Relaxed crystal structures

TiTaO4 (P-1), relaxed in r2SCAN+U:
{"group": "P-1", "cell": {"a": 3.856, "b": 6.607, "c": 6.737, "alpha": 106.12, "beta": 91.86, "gamma": 105.54}, "sites": [["Ti", "2i", 0.202, 0.3961, 0.3044], ["Ta", "2i", 0.1134, 0.2049, 0.72], ["O", "2i", 0.0329, 0.1075, 0.3665], ["O", "2i", 0.1569, 0.276, 0.0019], ["O", "2i", 0.2556, 0.5092, 0.6479], ["O", "2i", 0.3625, 0.7376, 0.303]]}

TiTaO4 (I41/a), relaxed in r2SCAN+U:
{"group": "I4_1/a", "origin": 2, "cell": {"a": 9.419, "c": 6.189}, "sites": [["Ti", "8c", 0, 0, 0], ["Ta", "8d", 0, 0, 0.5], ["O", "16f", 0.1475, 0.1532, 0.9846], ["O", "16f", 0.1523, 0.1478, 0.5124]]}

TiTaO4 (Pmma), relaxed in r2SCAN+U:
{"group": "Pmma", "cell": {"a": 3.906, "b": 3.922, "c": 9.87}, "sites": [["Ti", "2e", 0.25, 0, 0.1123], ["Ta", "2f", 0.25, 0.5, 0.3653], ["O", "2e", 0.25, 0, 0.9196], ["O", "2e", 0.25, 0, 0.3413], ["O", "2f", 0.25, 0.5, 0.1738], ["O", "2f", 0.25, 0.5, 0.5833]]}

TiTaO4 (P21/c), relaxed in r2SCAN+U:
{"group": "P2_1/c", "cell": {"a": 5.701, "b": 5.501, "c": 9.712, "beta": 92.46}, "sites": [["Ti", "4e", 0.1128, 0.8794, 0.8745], ["Ta", "4e", 0.371, 0.3776, 0.1255], ["O", "4e", 0.8077, 0.8679, 0.9743], ["O", "4e", 0.4445, 0.8629, 0.7672], ["O", "4e", 0.0751, 0.394, 0.2242], ["O", "4e", 0.6783, 0.3757, 0.0208]]}

TiTaO4 (P-1), relaxed in r2SCAN+U:
{"group": "P-1", "cell": {"a": 7.342, "b": 10.523, "c": 6.193, "alpha": 90.08, "beta": 65, "gamma": 106.67}, "sites": [["Ti", "1b", 0, 0, 0.5], ["Ti", "1d", 0.5, 0, 0], ["Ti", "2i", 0.6655, 0.3302, 0.6671], ["Ti", "2i", 0.1671, 0.3331, 0.6669], ["Ta", "1a", 0, 0, 0], ["Ta", "1f", 0.5, 0, 0.5], ["Ta", "2i", 0.6671, 0.3362, 0.1658], ["Ta", "2i", 0.1657, 0.3331, 0.1795], ["O", "2i", 0.0928, 0.1996, 0.4409], ["O", "2i", 0.1034, 0.2005, 0.9623], ["O", "2i", 0.1975, -0.0034, 0.1367], ["O", "2i", 0.2016, 0.0035, 0.6609], ["O", "2i", 0.5737, 0.1325, 0.6985], ["O", "2i", 0.5616, 0.1338, 0.2324], ["O", "2i", 0.7715, 0.5324, 0.6277], ["O", "2i", 0.759, 0.5344, 0.1066], ["O", "2i", 0.4685, 0.3361, 0.5026], ["O", "2i", 0.4639, 0.3292, 0.0276], ["O", "2i", 0.8644, 0.3304, 0.8342], ["O", "2i", 0.8685, 0.3374, 0.3007]]}
